Relaxed point defects in ZnGa2O4 (Fd-3m)

Each is one defect in a periodic cell, named by the atoms that it adds and removes. Nearby atoms may have rearranged, and its site needn't be the most stable one. Unless it was free, the lattice is the bulk crystal's, which may come from another functional.

Co in place of one Zn atom (CoGa24O48Zn11, charge +1, atomic moments summing to 3.8 μB), loosely relaxed in r2SCAN:
84
Lattice="-8.3283 -4.1642 4.1642 -4.1642 4.1642 8.3283 -4.1642 8.3283 -4.1642" pbc="T T T"
Ga -4.16 6.223 -2.097
O -6.133 6.353 -2.002
O -4.241 6.364 -0.127
O -6.131 8.243 -0.117
Ga -2.111 2.074 -0.001
O -10.347 4.117 -0.044
Ga -8.297 4.169 0.003
Ga -6.232 6.25 -0.009
O -4.078 1.981 0.097
O -6.325 4.268 0.091
O -8.225 6.153 0.091
Zn -7.294 1.038 1.047
Co -11.449 5.203 1.037
Zn -7.284 9.374 1.035
O -4.079 0.095 1.982
O -10.506 1.979 1.987
O -2.174 1.98 1.98
O -8.231 4.267 1.98
O -6.322 6.154 1.972
Ga -2.111 -0.001 2.072
Ga -4.172 2.082 2.08
O -12.552 4.118 2.12
Ga -6.234 4.165 2.08
Ga -8.295 6.246 2.074
O -10.348 6.29 2.121
O -8.418 -0.122 2.199
O -6.157 2.18 2.175
O -4.251 4.069 2.168
O -8.433 8.217 2.163
Zn -5.205 -1.041 3.118
Zn -9.362 3.121 3.124
Zn -5.192 7.282 3.121
O -8.437 6.33 4.045
O -10.322 8.211 4.046
O -8.388 -2.042 4.12
O -10.299 -0.118 4.073
O -4.258 2.176 4.066
O -6.147 4.074 4.063
Ga -8.326 0.015 4.172
Ga -6.244 2.088 4.16
Ga -12.486 4.176 4.176
Ga -4.163 4.162 4.156
Ga -10.411 6.238 4.177
Ga -8.328 8.315 4.157
O -6.346 0.092 4.257
O -8.23 1.989 4.259
O -10.509 4.262 4.252
O -12.394 6.156 4.259
O -6.341 8.407 4.26
O -8.229 10.306 4.253
Zn -11.444 1.044 5.196
Zn -7.286 5.201 5.201
Zn -11.453 9.368 5.197
O -8.226 0.092 6.149
O -6.342 1.99 6.146
O -8.23 8.408 6.143
Ga -6.246 0.017 6.234
Ga -8.329 2.088 6.245
Ga -10.41 4.165 6.25
O -12.398 4.268 6.153
O -4.063 4.255 6.154
O -10.512 6.154 6.154
Ga -6.245 8.313 6.247
O -10.314 2.18 6.335
O -8.426 4.074 6.341
Ga -12.492 6.25 6.252
O -6.135 6.327 6.357
O -14.485 6.358 6.363
O -12.602 8.242 6.36
Zn -9.372 -1.04 7.284
Zn -5.207 3.119 7.282
Zn -9.367 7.28 7.289
O -8.424 2.176 8.231
O -10.325 4.067 8.234
O -12.606 6.359 8.245
Ga -10.41 2.081 8.322
Ga -8.339 4.161 8.325
Ga -14.576 6.223 8.335
O -10.504 0.094 8.419
O -12.393 1.981 8.42
O -6.34 4.258 8.424
O -10.511 1.983 10.319
Ga -10.414 0.006 10.392
Ga -12.491 2.068 10.392

Co in place of one Zn atom (CoGa24O48Zn11, charge +3, atomic moments summing to 3.9 μB), relaxed in r2SCAN:
84
Lattice="-8.3283 -4.1642 4.1642 -4.1642 4.1642 8.3283 -4.1642 8.3283 -4.1642" pbc="T T T"
Ga -4.15 6.19 -2.095
O -6.116 6.364 -2.011
O -4.232 6.371 -0.138
O -6.113 8.252 -0.131
Ga -2.12 2.069 0.005
O -10.396 4.144 -0.016
Ga -8.288 4.173 0.01
Ga -6.223 6.254 -0.017
O -4.08 1.981 0.099
O -6.323 4.273 0.085
O -8.222 6.156 0.087
Zn -7.296 1.04 1.05
Co -11.446 5.199 1.042
Zn -7.288 9.371 1.03
O -4.08 0.094 1.983
O -10.503 1.971 1.984
O -2.167 1.979 1.981
O -8.237 4.272 1.977
O -6.316 6.159 1.963
Ga -2.12 0.004 2.064
Ga -4.173 2.083 2.082
O -12.504 4.144 2.091
Ga -6.235 4.165 2.078
Ga -8.281 6.241 2.068
O -10.396 6.262 2.092
O -8.41 -0.134 2.208
O -6.159 2.181 2.175
O -4.252 4.07 2.161
O -8.448 8.202 2.155
Zn -5.208 -1.037 3.12
Zn -9.365 3.125 3.122
Zn -5.191 7.275 3.119
O -8.455 6.321 4.032
O -10.333 8.202 4.041
O -10.28 -0.135 4.078
O -4.257 2.176 4.065
O -6.149 4.082 4.061
Ga -4.165 4.16 4.149
O -8.333 -2.075 4.155
Ga -8.32 0.046 4.169
Ga -6.247 2.098 4.16
Ga -12.477 4.172 4.201
Ga -10.419 6.241 4.207
Ga -8.333 8.304 4.155
O -6.343 0.091 4.264
O -8.23 2.001 4.258
O -10.511 4.272 4.252
O -12.401 6.156 4.266
O -6.345 8.385 4.261
O -8.232 10.299 4.256
Zn -11.438 1.04 5.192
Zn -7.288 5.202 5.2
Zn -11.457 9.371 5.199
O -8.224 0.091 6.146
O -6.341 2.004 6.147
O -8.227 8.385 6.143
Ga -6.25 0.048 6.239
Ga -8.329 2.098 6.242
O -12.403 4.273 6.165
O -4.063 4.262 6.155
O -10.524 6.16 6.172
Ga -6.239 8.301 6.249
O -10.313 2.181 6.33
O -8.428 4.082 6.34
Ga -10.41 4.166 6.254
Ga -12.504 6.255 6.265
O -6.117 6.312 6.371
O -14.499 6.364 6.372
O -12.619 8.252 6.374
Zn -9.367 -1.038 7.279
Zn -5.203 3.122 7.283
Zn -9.369 7.275 7.298
O -8.423 2.177 8.231
O -10.326 4.07 8.237
Ga -10.406 2.083 8.316
Ga -8.339 4.16 8.324
Ga -14.583 6.19 8.338
O -12.626 6.371 8.256
O -10.506 0.093 8.407
O -12.389 1.98 8.408
O -6.332 4.261 8.424
O -10.507 1.98 10.321
Ga -10.423 0.004 10.367
Ga -12.482 2.07 10.367

Co in place of one Zn atom (CoGa24O48Zn11, charge -1), loosely relaxed in r2SCAN:
84
Lattice="-8.3283 -4.1642 4.1642 -4.1642 4.1642 8.3283 -4.1642 8.3283 -4.1642" pbc="T T T"
Ga -4.151 6.275 -2.082
Ga -6.228 8.333 -2.083
O -6.149 6.341 -1.981
O -10.315 4.081 -0.091
O -4.257 6.344 -0.087
O -6.145 8.237 -0.09
Ga -2.092 2.078 -0.014
Ga -8.34 4.176 0.01
Ga -6.238 6.25 0.003
O -4.076 1.981 0.096
O -6.34 4.26 0.099
O -8.217 6.159 0.108
Zn -7.285 1.045 1.034
Co -11.44 5.322 1.043
Zn -7.276 9.375 1.041
O -4.067 0.086 1.992
O -10.496 1.989 1.993
O -2.185 1.99 1.98
O -8.215 4.261 1.997
O -6.322 6.15 1.993
Ga -10.408 0.009 2.08
Ga -4.163 2.074 2.083
Ga -6.239 4.163 2.082
Ga -8.303 6.251 2.1
Ga -10.396 8.319 2.091
O -8.421 -0.089 2.169
O -6.146 2.174 2.179
O -12.585 4.077 2.179
O -4.254 4.064 2.177
O -10.249 6.35 2.238
O -8.406 8.247 2.185
Zn -5.212 -1.059 3.138
Zn -9.367 3.131 3.119
Zn -5.198 7.297 3.125
O -8.473 -1.99 4.015
O -10.318 -0.09 4.066
O -4.257 2.173 4.067
O -6.143 4.062 4.068
O -8.395 6.358 4.092
O -10.302 8.245 4.08
Ga -8.328 -0.017 4.159
Ga -6.243 2.078 4.168
Ga -12.48 4.174 4.15
Ga -4.155 4.158 4.162
Ga -10.388 6.25 4.185
Ga -8.316 8.341 4.172
O -6.341 0.094 4.266
O -8.229 1.98 4.259
O -10.491 4.259 4.273
O -12.38 6.159 4.271
O -6.329 8.442 4.258
O -8.226 10.319 4.263
Zn -11.451 1.043 5.202
Zn -7.283 5.198 5.204
Zn -11.446 9.374 5.209
O -8.221 0.093 6.147
O -12.387 4.262 6.149
O -4.069 4.256 6.137
O -6.333 1.986 6.155
Ga -8.32 2.078 6.244
Ga -10.405 4.163 6.249
O -10.495 6.15 6.165
O -8.229 8.441 6.158
O -10.308 2.173 6.342
O -8.419 4.062 6.344
O -14.469 6.344 6.34
Ga -12.485 6.252 6.251
O -6.166 6.353 6.321
O -12.58 8.239 6.344
Ga -14.573 8.335 6.263
Zn -9.351 -1.059 7.276
Zn -5.189 3.132 7.299
Zn -9.361 7.297 7.288
O -8.421 2.173 8.23
O -10.311 4.064 8.233
O -12.576 6.347 8.231
Ga -10.405 2.074 8.324
Ga -8.327 4.157 8.333
Ga -14.571 6.277 8.337
O -10.496 0.086 8.423
O -12.392 1.982 8.412
O -6.351 4.254 8.42
O -10.508 1.991 10.302
Ga -12.501 2.08 10.396

Co in place of one Zn atom (CoGa24O48Zn11, atomic moments summing to 2.9 μB), relaxed in r2SCAN:
84
Lattice="-8.3283 -4.1642 4.1642 -4.1642 4.1642 8.3283 -4.1642 8.3283 -4.1642" pbc="T T T"
Ga -4.163 6.243 -2.084
O -6.149 6.34 -1.989
O -10.311 4.065 -0.101
O -4.258 6.34 -0.099
O -6.15 8.231 -0.098
Ga -2.083 2.081 -0.003
Ga -8.324 4.162 -0.004
Ga -6.244 6.244 -0.003
O -4.068 1.984 0.094
O -6.338 4.258 0.093
O -8.23 6.148 0.094
Zn -7.286 1.041 1.037
Co -11.45 5.205 1.037
Zn -7.287 9.37 1.036
O -4.07 0.094 1.984
O -10.505 1.985 1.983
O -2.176 1.984 1.983
O -8.231 4.26 1.982
O -6.339 6.149 1.983
Ga -2.084 -0.002 2.081
Ga -4.163 2.08 2.079
Ga -6.244 4.163 2.079
Ga -8.326 6.246 2.079
O -8.422 -0.096 2.174
O -6.15 2.176 2.175
O -12.589 4.066 2.176
O -4.258 4.068 2.175
O -10.314 6.34 2.174
O -8.422 8.232 2.174
Zn -5.204 -1.045 3.124
Zn -9.367 3.123 3.119
Zn -5.202 7.284 3.121
O -8.425 -1.986 4.063
O -10.314 -0.097 4.065
O -4.259 2.177 4.065
O -6.149 4.068 4.065
O -8.423 6.34 4.064
O -10.315 8.231 4.066
Ga -8.328 0.002 4.16
Ga -6.245 2.081 4.162
Ga -12.493 4.162 4.165
Ga -4.163 4.163 4.162
Ga -10.408 6.246 4.162
Ga -8.328 8.325 4.161
O -6.341 0.094 4.258
O -8.23 1.988 4.257
O -10.506 4.259 4.256
O -12.394 6.148 4.258
O -6.341 8.419 4.257
O -8.229 10.311 4.259
Zn -11.45 1.041 5.201
Zn -7.286 5.204 5.201
Zn -11.451 9.371 5.2
O -8.23 0.095 6.147
O -6.34 1.987 6.148
O -4.066 4.259 6.148
O -10.505 6.149 6.148
O -8.231 8.42 6.147
Ga -6.244 0.001 6.244
Ga -8.326 2.082 6.243
Ga -10.409 4.163 6.244
O -12.395 4.259 6.15
Ga -12.491 6.245 6.244
Ga -6.245 8.325 6.243
O -10.313 2.177 6.338
O -8.423 4.068 6.339
O -14.477 6.34 6.338
O -6.149 6.34 6.339
O -12.586 8.232 6.338
Zn -9.364 -1.045 7.283
Zn -5.2 3.122 7.287
Zn -9.366 7.284 7.285
O -8.423 2.177 8.229
O -10.314 4.067 8.23
O -12.587 6.34 8.229
Ga -10.409 2.079 8.325
Ga -8.328 4.163 8.326
Ga -14.572 6.242 8.324
O -10.504 0.093 8.418
O -12.394 1.984 8.42
O -6.34 4.258 8.422
O -10.504 1.984 10.312
Ga -10.408 -0.002 10.405
Ga -12.491 2.082 10.405

Co in place of one Zn atom (CoGa24O48Zn11, charge +2, atomic moments summing to 4.8 μB), relaxed in r2SCAN:
84
Lattice="-8.3283 -4.1642 4.1642 -4.1642 4.1642 8.3283 -4.1642 8.3283 -4.1642" pbc="T T T"
Ga -4.153 6.19 -2.092
O -6.115 6.363 -2.01
O -4.229 6.372 -0.137
O -6.113 8.249 -0.13
Ga -2.126 2.066 0.005
O -10.396 4.143 -0.016
Ga -8.282 4.174 0.007
Ga -6.224 6.252 -0.014
O -4.079 1.979 0.098
O -6.323 4.274 0.087
O -8.224 6.155 0.089
Co -11.447 5.202 1.041
Zn -7.287 9.372 1.028
Zn -7.292 1.04 1.051
O -4.081 0.094 1.984
O -10.504 1.97 1.984
O -2.167 1.976 1.978
O -8.237 4.272 1.976
O -6.318 6.157 1.963
Ga -2.125 0.003 2.067
Ga -4.175 2.081 2.08
O -12.503 4.143 2.092
Ga -6.23 4.167 2.078
Ga -8.277 6.243 2.067
O -10.396 6.264 2.092
O -8.411 -0.134 2.208
O -6.159 2.183 2.176
O -4.249 4.067 2.16
O -8.448 8.204 2.156
Zn -5.21 -1.037 3.118
Zn -9.364 3.125 3.122
Zn -5.19 7.275 3.118
O -8.456 6.32 4.031
O -10.332 8.204 4.04
O -10.28 -0.135 4.077
O -4.256 2.177 4.064
O -6.145 4.083 4.06
Ga -4.162 4.161 4.146
O -8.336 -2.074 4.152
Ga -8.32 0.047 4.169
Ga -6.243 2.101 4.159
Ga -12.48 4.174 4.205
Ga -10.42 6.243 4.211
Ga -8.334 8.303 4.155
O -6.346 0.094 4.264
O -8.229 2.004 4.259
O -10.511 4.272 4.251
O -12.399 6.155 4.263
O -6.347 8.388 4.263
O -8.229 10.299 4.259
Zn -11.437 1.04 5.196
Zn -7.287 5.2 5.201
Zn -11.459 9.372 5.2
O -8.224 0.094 6.142
O -6.343 2.005 6.145
O -8.225 8.388 6.141
Ga -6.251 0.052 6.238
Ga -8.33 2.101 6.245
O -12.401 4.274 6.165
O -4.061 4.259 6.154
O -10.524 6.158 6.17
Ga -6.239 8.297 6.249
O -10.312 2.184 6.329
O -8.429 4.084 6.343
Ga -10.41 4.167 6.259
Ga -12.501 6.253 6.263
O -6.116 6.312 6.371
O -14.497 6.364 6.372
O -12.618 8.249 6.374
Zn -9.369 -1.038 7.277
Zn -5.204 3.122 7.283
Zn -9.37 7.275 7.298
O -8.424 2.177 8.232
O -10.328 4.067 8.239
Ga -10.409 2.081 8.314
Ga -8.343 4.161 8.327
Ga -14.58 6.19 8.335
O -12.625 6.372 8.259
O -10.504 0.094 8.407
O -12.39 1.979 8.409
O -6.334 4.258 8.426
O -10.51 1.977 10.321
Ga -10.42 0.003 10.362
Ga -12.482 2.067 10.362
